Relaxed surfaces of TiP4O12 (Pbcn)

Miller indices refer to the conventional cell with roughly a = 13.0 Å, b = 8.3 Å, c = 9.3 Å. A slab's termination, or an adsorbate's site, needn't be the most stable one. Unless it was free, the lattice is the bulk crystal's, which may come from another functional.

A (110) slab (96 O, 32 P and 8 Ti atoms), relaxed in r2SCAN with the first 56 atoms held:
136
Lattice="9.0816 0 0 0 15.2874 0 0 0 29.126" pbc="T T F"
O 7.829 4.13 11.773
O 5.793 11.773 11.773
P 4.375 5.268 11.873
P 0.166 12.912 11.873
O 3.739 6.701 12.017
O 0.802 14.344 12.017
Ti 2.27 2.798 12.278
Ti 2.27 10.442 12.278
P 0.036 0.442 12.364
P 8.916 4.93 12.427
P 4.505 8.085 12.364
P 4.707 12.573 12.427
O 1.18 1.363 12.785
O 3.361 9.006 12.785
O 1.004 4.137 12.94
O 3.536 11.781 12.94
O 7.96 0.252 13.215
O 5.662 7.896 13.215
O 4.921 4.889 13.302
O 8.702 12.533 13.302
O 8.279 5.71 13.637
O 5.343 13.353 13.637
O 3.361 3.001 13.786
O 1.18 10.644 13.786
O 1.121 7.321 14.155
O 3.42 14.964 14.155
P 4.505 3.795 14.415
P 0.036 11.439 14.415
P 9.046 6.649 14.711
P 4.576 14.293 14.711
O 5.662 3.123 14.971
O 7.96 10.767 14.971
O 7.901 7.444 15.34
O 5.721 15.087 15.34
O 3.739 4.734 15.489
O 0.802 12.378 15.489
O 0.38 5.555 15.824
O 4.161 13.199 15.824
O 1.121 2.548 15.911
O 3.42 10.192 15.911
O 5.545 6.307 16.186
O 8.077 13.951 16.186
O 7.901 1.438 16.341
O 5.721 9.082 16.341
P 4.375 5.514 16.699
P 0.166 13.158 16.699
Ti 6.811 0.003 16.848
P 9.046 2.359 16.762
Ti 6.811 7.646 16.848
P 4.576 10.002 16.762
O 8.279 3.743 17.109
O 5.343 11.387 17.109
P 8.916 5.176 17.253
P 4.707 12.82 17.253
O 3.289 6.314 17.353
O 1.252 13.958 17.353
O 3.659 3.382 6.834
O 0.882 11.026 6.834
P 4.456 3.214 8.019
P 0.085 10.858 8.019
O 5.66 3.96 8.444
O 7.962 11.604 8.444
O 0.81 1.246 8.647
O 3.73 8.89 8.647
O 4.068 2.07 8.991
O 0.473 9.714 8.991
O 1.148 6.552 9.055
O 3.393 14.196 9.055
O 8.109 2.85 9.484
O 7.868 5.57 9.501
O 5.513 10.493 9.484
O 5.754 13.214 9.501
P 0.286 1.937 9.812
P 4.254 9.581 9.812
P 9.062 6.437 9.897
P 4.561 14.081 9.897
Ti 6.91 4.063 10.103
Ti 6.712 11.707 10.103
O 5.302 0.229 10.155
O 8.321 7.873 10.155
P 4.679 1.624 10.458
P 8.943 9.267 10.458
O 1.252 2.837 10.617
O 3.289 10.481 10.617
O 5.763 2.582 10.802
O 7.86 10.226 10.802
O 8.705 0.941 10.906
O 5.539 5.306 10.92
O 4.917 8.585 10.906
O 8.083 12.949 10.92
O 3.531 1.514 11.388
O 0.339 6.027 11.415
O 1.01 9.158 11.388
O 4.202 13.671 11.415
O 3.293 4.311 11.454
O 1.247 11.955 11.454
O 5.551 1.286 17.738
O 4.88 4.417 17.711
O 7.834 6.133 17.672
O 8.072 8.93 17.738
O 8.742 12.061 17.711
O 5.788 13.777 17.672
O 0.376 1.86 18.22
O 0.998 5.139 18.206
O 4.164 9.503 18.22
O 3.543 12.782 18.206
O 3.319 0.218 18.324
O 1.222 7.862 18.324
O 5.793 7.607 18.509
O 7.83 15.25 18.509
P 4.402 1.177 18.668
P 0.138 8.821 18.668
O 3.78 2.572 18.971
Ti 2.37 6.381 19.023
O 0.761 10.215 18.971
Ti 2.171 14.025 19.023
P 4.521 4.007 19.229
P 0.02 11.651 19.229
P 8.795 0.863 19.314
P 4.827 8.507 19.314
O 3.327 4.874 19.625
O 3.569 7.594 19.642
O 1.213 12.517 19.625
O 0.972 15.238 19.642
O 5.014 0.73 20.135
O 5.689 3.892 20.071
O 8.609 8.374 20.135
O 7.933 11.536 20.071
O 8.271 1.554 20.479
O 5.351 9.198 20.479
O 1.119 6.484 20.682
O 3.421 14.128 20.682
P 8.997 7.23 21.107
P 4.625 14.874 21.107
O 8.2 7.062 22.292
O 5.422 14.706 22.292

A (101) slab (96 O, 32 P and 8 Ti atoms), relaxed in r2SCAN:
136
Lattice="7.9769 0 0 0 15.8918 0 0 0 30.6631" pbc="T T F"
O 4.049 11.36 7.124
O 3.568 3.53 7.768
O 6.773 3.627 7.781
O 6.928 12.561 8.345
P 3.802 11.509 8.536
O 1.172 3.283 8.627
P 2.665 3.766 8.867
P 7.688 3.904 8.861
O 3.059 12.91 8.902
O 2.783 10.402 9.108
O 7.945 5.367 9.296
O 7.086 10.188 9.306
O 2.538 5.182 9.483
P 6.585 11.818 9.548
O 3.208 0.366 9.59
O 4.953 11.477 9.587
O 7.655 0.702 9.841
O 5.291 1.711 9.813
O 2.454 8.008 9.838
Ti 2.854 14.404 9.847
Ti 1.3 6.498 9.989
O 7.844 7.866 9.972
O 3.045 2.83 10.178
O 7.251 3.205 10.273
P 3.851 1.519 10.387
P 7.666 9.307 10.421
P 2.608 9.454 10.382
P 6.795 1.696 10.453
O 1.108 9.871 10.826
O 6.951 12.154 10.935
O 4.197 14.147 11.065
O 1.553 14.189 11.084
O 3.553 9.676 11.46
O 6.781 9.384 11.653
O 4.492 5.75 11.779
O 1.173 6.045 11.802
O 3.895 1.241 11.871
O 6.517 1.557 11.971
P 1.361 14.079 12.624
P 4.325 14.084 12.597
O 6.855 5.679 12.715
O 1.075 12.524 12.823
P 5.322 6.201 12.877
O 4.826 12.655 12.902
P 0.277 6.334 13.002
O 5.437 7.67 13.246
O 2.874 14.211 13.188
O 5.208 15.135 13.168
Ti 5.307 1.244 13.322
O 0.161 7.78 13.319
O 0.46 14.986 13.294
Ti 6.624 9.103 13.497
O 0.527 3.143 13.617
O 5.093 3.124 13.676
O 2.85 4.155 13.837
O 0.178 10.375 13.761
O 5.479 10.535 13.92
P 0.366 11.827 14.057
O 0.883 5.597 14.244
O 6.949 12.546 14.205
O 4.922 5.517 14.295
P 5.43 12.016 14.267
P 1.342 4.048 14.399
P 4.279 4.096 14.495
O 3.793 1.033 14.697
O 6.492 0.99 14.756
O 3.244 8.253 15.223
O 1.216 12.139 15.25
O 6.761 8.62 15.414
O 4.733 12.506 15.44
O 1.485 3.878 15.907
O 4.184 3.834 15.966
P 3.698 0.772 16.168
P 6.635 0.819 16.264
P 2.547 8.743 16.396
O 3.055 15.242 16.369
O 7.094 15.162 16.419
O 1.028 8.213 16.459
P 7.611 8.932 16.606
O 2.498 10.224 16.744
O 5.127 0.713 16.826
O 7.799 10.384 16.902
O 2.883 1.744 16.987
O 7.45 1.725 17.046
Ti 1.353 11.656 17.166
Ti 2.67 3.624 17.341
O 7.816 12.979 17.344
O 7.517 5.773 17.369
O 2.54 13.089 17.417
O 2.769 5.624 17.495
O 5.103 6.548 17.475
P 7.7 14.425 17.661
O 3.151 8.104 17.761
O 6.902 8.235 17.84
P 2.655 14.558 17.786
O 1.122 15.08 17.948
P 6.616 6.68 18.04
P 3.652 6.675 18.066
O 1.46 3.31 18.692
O 4.082 3.627 18.792
O 6.804 14.714 18.861
O 3.485 15.009 18.884
O 1.196 11.375 19.01
O 4.424 11.083 19.203
O 3.78 6.613 19.598
O 6.424 6.571 19.579
O 1.026 8.605 19.728
O 6.869 10.888 19.837
P 1.182 3.171 20.21
P 0.311 11.452 20.242
P 4.126 3.348 20.276
P 5.369 11.305 20.281
O 0.726 1.662 20.39
O 4.932 2.037 20.485
O 0.133 12.893 20.691
Ti 6.677 14.262 20.674
O 2.686 3.156 20.85
O 0.322 4.165 20.822
Ti 5.123 6.356 20.816
O 5.523 12.752 20.825
O 4.769 4.502 21.073
P 1.392 8.941 21.115
O 3.024 9.282 21.076
O 5.438 15.577 21.18
O 0.891 10.571 21.357
O 0.032 15.392 21.367
O 5.194 10.357 21.555
P 0.289 0.963 21.802
P 5.312 1.102 21.796
O 4.918 7.85 21.761
O 6.804 1.584 22.037
P 4.175 9.25 22.127
O 1.049 8.198 22.318
O 1.204 1.241 22.882
O 4.409 1.338 22.895
O 3.928 9.4 23.539

A (111) slab (96 O, 32 P and 8 Ti atoms), relaxed in r2SCAN:
136
Lattice="12.0874 0 0 5.2642 14.3524 0 0 0 27.5892" pbc="T T F"
O 3.5 1.994 7.201
O 8.519 5.975 7.888
O 7.463 0.199 8.179
P 3.025 2.214 8.538
O 16.877 13.467 8.742
O 3.205 7.882 8.916
O 1.713 1.493 8.957
P 9.343 6.318 9.036
O 10.681 6.905 9.116
P 12.567 13.704 9.335
O 13.032 12.245 9.359
O 3.579 3.067 9.613
O 9.496 4.833 9.919
O 14.509 10.121 9.919
O 11.036 13.686 9.852
O 11.585 2.051 10
P 3.336 8.841 9.995
O 8.335 7.079 10.141
P 5.202 13.119 10.083
O 4.758 9.373 10.311
P 0.842 1.506 10.354
O 5.971 11.872 10.429
Ti 10.343 3.534 10.614
O 8.907 12.575 10.635
O 12.041 4.584 10.652
Ti 13.04 10.906 10.742
O 13.341 14.27 10.665
O 0.809 0.005 10.76
O 8.982 2.231 10.778
O 7.493 9.306 10.858
P 10.323 12.723 10.912
O 11.26 11.552 11.148
O 16.027 13.157 11.133
P 8.546 8.199 11.204
O 12.874 6.833 11.327
O 1.632 2.269 11.372
O 14.997 8.193 11.443
Ti 5.993 10.204 11.427
P 8.088 1.243 11.492
O 2.327 4.863 11.5
P 12.975 5.319 11.547
O 9.885 8.644 11.534
O 12.761 9.277 11.637
Ti 3.398 3.257 11.662
O 4.126 1.459 11.752
O 5.001 4.174 11.801
O 6.809 1.673 12.024
O 14.04 11.897 11.996
P 13.586 8.089 12.135
P 15.518 12.155 12.226
O 10.528 13.609 12.31
O 4.307 10.994 12.422
O 7.868 7.481 12.517
O 10.426 3.652 12.563
O 9.082 0.738 12.735
O 5.624 6.359 12.718
P 4.437 0.453 12.832
O 7.394 4.503 12.786
P 5.978 4.809 12.824
O 5.751 8.823 12.81
O 6.96 11.259 12.868
O 12.484 5.028 13.083
P 6.497 7.595 13.246
O 8.31 14.265 13.33
O 3.232 3.312 13.537
O 13.654 7.767 13.549
P 11.132 4.446 13.611
O 15.516 13.052 13.567
O 10.218 5.643 14.022
O 12.08 10.927 14.041
P 14.602 14.249 13.979
O 5.15 1.03 14.052
O 5.336 4.429 14.26
P 7.149 11.099 14.343
O 13.25 13.666 14.507
O 6.687 7.435 14.721
P 3.945 3.889 14.757
O 7.895 9.871 14.78
P 7.668 13.886 14.765
O 6.253 14.192 14.804
O 11.387 3.604 14.854
O 8.022 12.335 14.871
O 10.044 0.69 15.026
O 5.779 11.214 15.072
O 9.34 7.701 15.167
O 3.118 5.086 15.279
P 10.216 6.54 15.363
P 12.148 10.605 15.454
O 1.573 2.669 15.565
O 11.694 6.797 15.593
O 3.381 0.168 15.788
O 4.256 2.883 15.837
Ti 4.984 1.085 15.927
O 12.973 9.418 15.952
P 12.759 13.375 16.042
P 12.382 3.098 16.097
O 3.761 10.05 16.055
O 10.737 10.502 16.146
O 11.319 13.831 16.089
O 6.75 2.073 16.217
Ti 7.653 8.491 16.163
O 12.86 11.862 16.262
O 14.474 7.143 16.442
P 5.1 10.496 16.385
O 9.707 5.537 16.456
P 3.324 5.971 16.678
O 6.154 9.388 16.731
O 11.488 2.111 16.811
O 7.573 4.337 16.829
Ti 12.694 7.788 16.847
O 12.393 4.424 16.924
O 13.693 14.11 16.937
Ti 10.127 0.808 16.975
O 4.74 6.12 16.954
P 7.541 2.835 17.235
O 7.675 6.822 17.161
O 8.889 9.321 17.278
O 5.311 11.616 17.449
P 8.444 5.575 17.507
O 8.885 2.291 17.589
P 10.31 9.853 17.595
O 2.61 5.008 17.737
O 11.225 8.573 17.671
O 16.238 13.861 17.67
O 4.803 1.275 17.976
O 12.701 6.45 18.23
P 13.167 4.99 18.254
O 15.053 11.79 18.473
O 6.669 2.849 18.632
P 16.391 12.376 18.553
O 10.442 10.812 18.673
O 8.857 5.227 18.847
P 5.357 2.128 19.051
O 13.006 4.143 19.411
O 5.128 12.72 19.701
O 4.882 2.348 20.388

A (100) slab (48 O, 16 P and 4 Ti atoms), relaxed in r2SCAN:
68
Lattice="7.9769 0 0 0 9.0816 0 0 0 27.6066" pbc="T T F"
O 7.09 3.762 7.309
O 0.887 8.303 7.309
O 6.773 0.419 8.215
O 1.204 4.96 8.215
O 4.23 0.748 8.299
O 3.747 5.289 8.299
P 7.603 4.355 8.525
P 0.374 8.896 8.525
P 2.587 4.537 8.709
P 5.39 9.078 8.709
O 1.024 1.103 9.058
O 6.953 5.644 9.058
O 2.581 3.35 9.603
O 5.395 7.891 9.603
O 7.853 3.45 9.75
O 0.124 7.991 9.75
Ti 1.137 2.253 10.53
Ti 6.839 6.793 10.53
O 2.416 1.169 11.445
O 5.56 5.71 11.445
O 7.71 1.305 11.485
O 0.267 5.846 11.485
O 1.242 3.563 12.058
O 6.735 8.104 12.058
O 4.62 3.41 12.168
O 3.357 7.95 12.168
P 2.554 0.042 12.456
P 7.59 0.175 12.485
P 5.423 4.583 12.456
P 0.387 4.716 12.485
O 6.936 4.179 12.861
O 1.041 8.719 12.861
O 3.016 0.809 13.808
O 7.005 0.809 13.798
O 0.972 5.35 13.798
O 4.961 5.35 13.808
O 2.947 4.179 14.746
O 5.03 8.719 14.746
P 3.601 0.175 15.122
P 4.376 4.716 15.122
P 6.542 0.042 15.151
P 1.435 4.583 15.151
O 0.631 3.41 15.439
O 7.346 7.95 15.439
O 5.231 3.563 15.548
O 2.746 8.104 15.548
O 3.721 1.305 16.122
O 4.256 5.846 16.122
O 6.405 1.169 16.161
O 1.572 5.71 16.161
Ti 5.126 2.253 17.077
Ti 2.851 6.793 17.077
O 3.864 3.45 17.857
O 4.113 7.991 17.857
O 6.57 3.35 18.004
O 1.407 7.891 18.004
O 5.013 1.103 18.549
O 2.964 5.644 18.549
P 6.576 4.537 18.897
P 1.401 9.078 18.897
P 3.614 4.355 19.082
P 4.363 8.896 19.082
O 0.242 0.748 19.308
O 7.735 5.289 19.308
O 2.784 0.419 19.391
O 5.193 4.96 19.391
O 3.101 3.762 20.298
O 4.876 8.303 20.298

A (010) slab (96 O, 32 P and 8 Ti atoms), relaxed in r2SCAN:
136
Lattice="9.0816 0 0 0 13.0412 0 0 0 29.6603" pbc="T T F"
O 1.869 1.405 6.949
O 2.672 11.636 6.949
O 0.753 3.401 7.924
O 3.787 9.641 7.924
O 7.98 5.091 8.047
O 5.643 7.95 8.047
O 5.333 5.2 8.116
O 8.289 7.842 8.116
P 1.252 1.876 8.164
P 3.289 11.165 8.164
P 0.163 4.613 8.722
Ti 6.811 6.521 8.692
P 4.377 8.428 8.722
O 1.224 5.66 8.825
O 3.317 7.382 8.825
O 3.506 1.92 9.286
O 1.034 11.121 9.286
O 0.7 1.328 9.388
O 3.841 11.713 9.388
P 4.938 4.886 9.555
P 8.684 8.155 9.555
O 5.434 3.421 9.96
O 3.494 4.994 9.989
O 1.047 8.047 9.989
O 8.188 9.621 9.96
O 8.807 4.077 10.13
O 4.815 8.964 10.13
P 4.618 2.068 10.216
P 9.004 10.973 10.216
O 5.719 1.001 10.32
O 5.858 5.874 10.291
Ti 2.27 6.521 10.264
O 7.764 7.167 10.291
O 7.904 12.041 10.32
Ti 6.811 0 11.53
O 1.206 5.553 11.482
O 3.335 7.488 11.482
P 0.092 4.524 11.644
P 4.449 8.517 11.644
O 8.065 1.492 11.725
O 4.085 2.26 11.727
O 0.456 10.782 11.727
O 5.557 11.549 11.725
O 0.849 3.168 12.097
O 3.692 9.874 12.097
O 8.005 4.792 12.454
O 5.618 8.249 12.454
P 0.148 1.857 12.612
P 4.393 11.184 12.612
O 1.218 0.819 12.737
O 3.323 12.222 12.737
O 5.765 0.873 13.001
O 7.857 12.169 13.001
P 4.67 1.889 13.147
P 8.952 11.152 13.147
O 3.444 4.868 13.248
O 1.097 8.173 13.248
O 5.319 3.2 13.732
O 8.304 9.841 13.732
O 3.521 1.506 14.037
O 8.636 2.223 14.031
O 4.986 10.819 14.031
O 1.02 11.535 14.037
P 4.569 4.587 14.116
P 9.054 8.455 14.116
Ti 2.27 0 14.222
O 5.728 5.571 14.248
O 7.894 7.47 14.248
O 1.187 0.95 15.412
Ti 6.811 6.521 15.438
O 3.354 12.092 15.412
P 0.028 1.934 15.544
P 4.513 11.107 15.544
O 4.095 4.298 15.63
O 8.062 5.015 15.624
O 5.561 8.027 15.624
O 0.445 8.743 15.63
O 0.778 3.32 15.928
O 3.763 9.721 15.928
O 7.985 1.652 16.413
O 5.638 11.389 16.413
P 0.129 4.631 16.513
P 4.412 8.41 16.513
O 1.225 5.648 16.66
O 3.316 7.393 16.66
O 5.759 5.702 16.923
O 7.863 7.339 16.923
P 4.688 4.663 17.048
P 8.934 8.378 17.048
O 3.464 1.728 17.207
O 1.077 11.313 17.207
O 5.389 3.353 17.563
O 8.233 9.688 17.563
O 8.626 4.261 17.933
O 3.524 5.028 17.936
O 1.016 8.013 17.936
O 4.996 8.78 17.933
P 4.633 1.996 18.016
P 8.99 11.045 18.016
Ti 2.27 6.521 18.13
O 5.747 0.967 18.179
O 7.875 12.074 18.179
O 1.178 5.52 19.341
O 3.363 7.521 19.341
Ti 6.811 0 19.397
O 1.317 0.647 19.369
P 0.077 4.452 19.444
P 4.463 8.589 19.444
O 3.224 12.394 19.369
O 4.267 2.444 19.53
O 0.274 10.598 19.53
O 8.035 1.526 19.671
O 0.894 3.1 19.701
O 3.647 9.941 19.701
O 5.588 11.515 19.671
P 0.397 1.635 20.106
P 4.143 11.406 20.106
O 5.241 5.193 20.272
O 8.381 7.848 20.272
O 8.047 4.601 20.374
O 5.575 8.44 20.374
O 5.764 0.861 20.835
O 7.858 12.18 20.835
P 4.704 1.907 20.938
P 8.918 11.134 20.938
Ti 2.27 0 20.968
O 0.792 1.321 21.544
P 5.793 4.645 21.496
P 7.829 8.397 21.496
O 3.748 11.72 21.544
O 3.439 1.43 21.613
O 1.102 11.611 21.613
O 5.294 3.12 21.737
O 8.328 9.921 21.737
O 6.41 5.115 22.711
O 7.213 7.926 22.711

A (010) slab (96 O, 32 P and 8 Ti atoms), relaxed in r2SCAN:
136
Lattice="9.0816 0 0 0 13.0412 0 0 0 33.5403" pbc="T T F"
O 3.841 2.42 7.054
O 0.7 10.621 7.054
O 5.689 0.951 8.208
P 4.565 1.909 8.185
P 9.058 11.132 8.185
O 7.933 12.091 8.208
O 0.961 2.862 9.097
O 3.58 10.179 9.097
O 8.035 1.387 9.636
O 4.189 2.438 9.592
O 0.351 10.603 9.592
O 5.588 11.654 9.636
Ti 6.811 0 9.683
P 0.368 1.937 10.047
P 4.173 11.104 10.047
O 1.19 0.669 10.396
O 3.351 12.372 10.396
O 5.732 0.962 10.956
O 7.891 12.079 10.956
P 4.664 1.999 11.105
P 8.958 11.042 11.105
O 3.367 4.94 11.391
O 1.174 8.102 11.391
O 0.068 2.637 11.476
O 4.472 10.404 11.476
O 5.318 3.297 11.65
O 8.304 9.745 11.65
Ti 2.27 0 11.853
O 3.437 1.644 11.857
O 1.104 11.397 11.857
P 4.542 4.643 12.175
P 9.08 8.399 12.175
O 5.715 5.611 12.284
O 7.907 7.43 12.284
O 1.133 0.974 13.022
P 0.08 2.089 12.97
P 4.46 10.952 12.97
O 3.408 12.067 13.022
O 7.845 1.857 13.542
Ti 6.811 6.521 13.522
O 5.778 11.184 13.542
O 8.076 5.036 13.592
O 5.546 8.005 13.592
O 0.84 3.341 13.704
O 4.194 4.195 13.682
O 0.346 8.846 13.682
O 3.7 9.701 13.704
P 0.2 4.591 14.38
P 4.341 8.45 14.38
O 1.26 5.646 14.549
O 3.281 7.395 14.549
O 5.799 5.645 14.977
O 7.823 7.397 14.977
P 4.718 4.612 15.11
P 8.904 8.429 15.11
O 3.399 1.706 15.441
O 1.142 11.335 15.441
O 5.363 3.323 15.728
O 8.259 9.718 15.728
O 8.782 4.116 15.801
O 4.84 8.925 15.801
O 3.54 5.023 15.946
O 1.001 8.018 15.946
Ti 2.27 6.521 16.025
P 4.587 1.985 16.221
P 9.035 11.057 16.221
O 5.722 0.964 16.323
O 7.9 12.077 16.323
O 1.181 5.557 17.217
O 3.359 7.485 17.217
P 0.046 4.536 17.32
P 4.494 8.505 17.32
Ti 6.811 0 17.515
O 8.08 1.497 17.595
O 5.542 11.544 17.595
O 4.242 2.404 17.739
O 0.299 10.637 17.739
O 0.822 3.198 17.812
O 3.719 9.844 17.812
O 7.94 4.814 18.099
O 5.683 8.227 18.099
P 0.178 1.909 18.43
P 4.363 11.133 18.43
O 1.259 0.876 18.563
O 3.282 12.165 18.563
O 5.801 0.874 18.992
O 7.822 12.167 18.992
P 4.741 1.93 19.16
P 8.882 11.112 19.16
O 5.381 3.18 19.837
O 8.241 9.861 19.837
O 3.536 1.484 19.948
O 8.735 2.325 19.858
O 4.887 10.716 19.858
O 1.005 11.557 19.948
Ti 2.27 0 20.018
O 3.304 4.664 19.998
O 1.237 8.377 19.998
O 5.674 5.546 20.518
O 7.948 7.495 20.518
P 4.621 4.432 20.57
P 9.001 8.61 20.57
O 1.175 0.909 21.256
O 3.366 12.132 21.256
P 0.001 1.878 21.365
P 4.54 11.163 21.365
O 7.978 4.877 21.684
Ti 6.811 6.521 21.687
O 5.644 8.165 21.684
O 0.778 3.224 21.891
O 3.763 9.817 21.891
O 7.907 1.581 22.15
O 4.609 3.884 22.064
O 9.013 9.157 22.064
O 5.715 11.46 22.15
P 0.123 4.521 22.435
P 4.417 8.52 22.435
O 1.191 5.559 22.585
O 3.35 7.483 22.585
O 5.73 5.851 23.145
O 7.892 7.19 23.145
P 4.908 4.584 23.493
P 8.714 8.457 23.493
O 8.73 4.082 23.948
O 3.494 5.133 23.904
Ti 2.27 6.521 23.857
O 1.047 7.908 23.904
O 4.892 8.959 23.948
O 5.501 3.659 24.443
O 8.121 9.383 24.443
O 1.149 5.57 25.332
O 3.392 7.471 25.332
P 0.024 4.612 25.355
P 4.517 8.429 25.355
O 8.381 4.1 26.487
O 5.241 8.941 26.487
